Relaxed surfaces of IrCo2 (P-3m1)

Miller indices refer to the conventional cell with roughly a = 2.6 Å, c = 12.3 Å. A slab's termination, or an adsorbate's site, needn't be the most stable one. Unless it was free, the lattice is the bulk crystal's, which may come from another functional.

A (0001) slab with H added as an adsorbate (Co32HIr16, net moment 0.4 μB), relaxed in r2SCAN with the first 40 atoms held:
49
Lattice="5.244 0 0 -2.622 4.5414 0 0 0 36.8842" pbc="T T F"
Ir 0 1.514 5.92
Ir 2.622 1.514 5.92
Ir -1.311 3.785 5.92
Ir 1.311 3.785 5.92
Co 0 0 7.987
Co 2.622 0 7.987
Co -1.311 2.271 7.987
Co 1.311 2.271 7.987
Co 1.311 0.757 9.993
Co 3.933 0.757 9.993
Co 0 3.028 9.993
Co 2.622 3.028 9.993
Co 0 1.514 11.965
Co 2.622 1.514 11.965
Co -1.311 3.785 11.965
Co 1.311 3.785 11.965
Co 0 0 13.937
Co 2.622 0 13.937
Co -1.311 2.271 13.937
Co 1.311 2.271 13.937
Ir 1.311 0.757 16.04
Ir 3.933 0.757 16.04
Ir 0 3.028 16.04
Ir 2.622 3.028 16.04
Ir 0 1.514 18.344
Ir 2.622 1.514 18.344
Ir -1.311 3.785 18.344
Ir 1.311 3.785 18.344
Co 0 0 20.447
Co 2.622 0 20.447
Co -1.311 2.271 20.447
Co 1.311 2.271 20.447
Co 1.311 0.757 22.419
Co 3.933 0.757 22.419
Co 0 3.028 22.419
Co 2.622 3.028 22.419
Co 0 1.514 24.392
Co 2.622 1.514 24.392
Co -1.311 3.785 24.392
Co 1.311 3.785 24.392
Co 0 0.004 26.396
Co 2.622 0 26.357
Co -1.307 2.269 26.396
Co 1.307 2.269 26.396
Ir 2.622 3.028 28.427
Ir 1.335 0.743 28.474
Ir 3.909 0.743 28.474
Ir 0 3.055 28.474
H 0 1.514 29.5

A (0001) slab with S added as an adsorbate (Co32Ir16S, net moment 1.9 μB), relaxed in r2SCAN with the first 40 atoms held:
49
Lattice="5.244 0 0 -2.622 4.5414 0 0 0 36.8842" pbc="T T F"
Ir 0 1.514 5.92
Ir 2.622 1.514 5.92
Ir -1.311 3.785 5.92
Ir 1.311 3.785 5.92
Co 0 0 7.987
Co 2.622 0 7.987
Co -1.311 2.271 7.987
Co 1.311 2.271 7.987
Co 1.311 0.757 9.993
Co 3.933 0.757 9.993
Co 0 3.028 9.993
Co 2.622 3.028 9.993
Co 0 1.514 11.965
Co 2.622 1.514 11.965
Co -1.311 3.785 11.965
Co 1.311 3.785 11.965
Co 0 0 13.937
Co 2.622 0 13.937
Co -1.311 2.271 13.937
Co 1.311 2.271 13.937
Ir 1.311 0.757 16.04
Ir 3.933 0.757 16.04
Ir 0 3.028 16.04
Ir 2.622 3.028 16.04
Ir 0 1.514 18.344
Ir 2.622 1.514 18.344
Ir -1.311 3.785 18.344
Ir 1.311 3.785 18.344
Co 0 0 20.447
Co 2.622 0 20.447
Co -1.311 2.271 20.447
Co 1.311 2.271 20.447
Co 1.311 0.757 22.419
Co 3.933 0.757 22.419
Co 0 3.028 22.419
Co 2.622 3.028 22.419
Co 0 1.514 24.392
Co 2.622 1.514 24.392
Co -1.311 3.785 24.392
Co 1.311 3.785 24.392
Co -1.311 2.271 26.312
Co 0.013 0.007 26.396
Co 2.608 0.007 26.396
Co 1.31 2.255 26.396
Ir 1.31 0.756 28.393
Ir 3.932 0.799 28.515
Ir -0.038 3.005 28.515
Ir 2.658 3.005 28.515
S 1.31 3.784 30.178

A (0001) slab with S added as an adsorbate (Co32Ir16S, net moment 2 μB), relaxed in r2SCAN with the first 40 atoms held:
49
Lattice="5.244 0 0 -2.622 4.5414 0 0 0 36.8842" pbc="T T F"
Ir 0 1.514 5.92
Ir 2.622 1.514 5.92
Ir -1.311 3.785 5.92
Ir 1.311 3.785 5.92
Co 0 0 7.987
Co 2.622 0 7.987
Co -1.311 2.271 7.987
Co 1.311 2.271 7.987
Co 1.311 0.757 9.993
Co 3.933 0.757 9.993
Co 0 3.028 9.993
Co 2.622 3.028 9.993
Co 0 1.514 11.965
Co 2.622 1.514 11.965
Co -1.311 3.785 11.965
Co 1.311 3.785 11.965
Co 0 0 13.937
Co 2.622 0 13.937
Co -1.311 2.271 13.937
Co 1.311 2.271 13.937
Ir 1.311 0.757 16.04
Ir 3.933 0.757 16.04
Ir 0 3.028 16.04
Ir 2.622 3.028 16.04
Ir 0 1.514 18.344
Ir 2.622 1.514 18.344
Ir -1.311 3.785 18.344
Ir 1.311 3.785 18.344
Co 0 0 20.447
Co 2.622 0 20.447
Co -1.311 2.271 20.447
Co 1.311 2.271 20.447
Co 1.311 0.757 22.419
Co 3.933 0.757 22.419
Co 0 3.028 22.419
Co 2.622 3.028 22.419
Co 0 1.514 24.392
Co 2.622 1.514 24.392
Co -1.311 3.785 24.392
Co 1.311 3.785 24.392
Co 0 0 26.389
Co -1.305 2.274 26.37
Co 1.305 2.274 26.37
Co 0 4.535 26.37
Ir 0 3.028 28.37
Ir 1.363 0.787 28.524
Ir 3.881 0.787 28.524
Ir 2.622 2.968 28.524
S 0 0 30.159
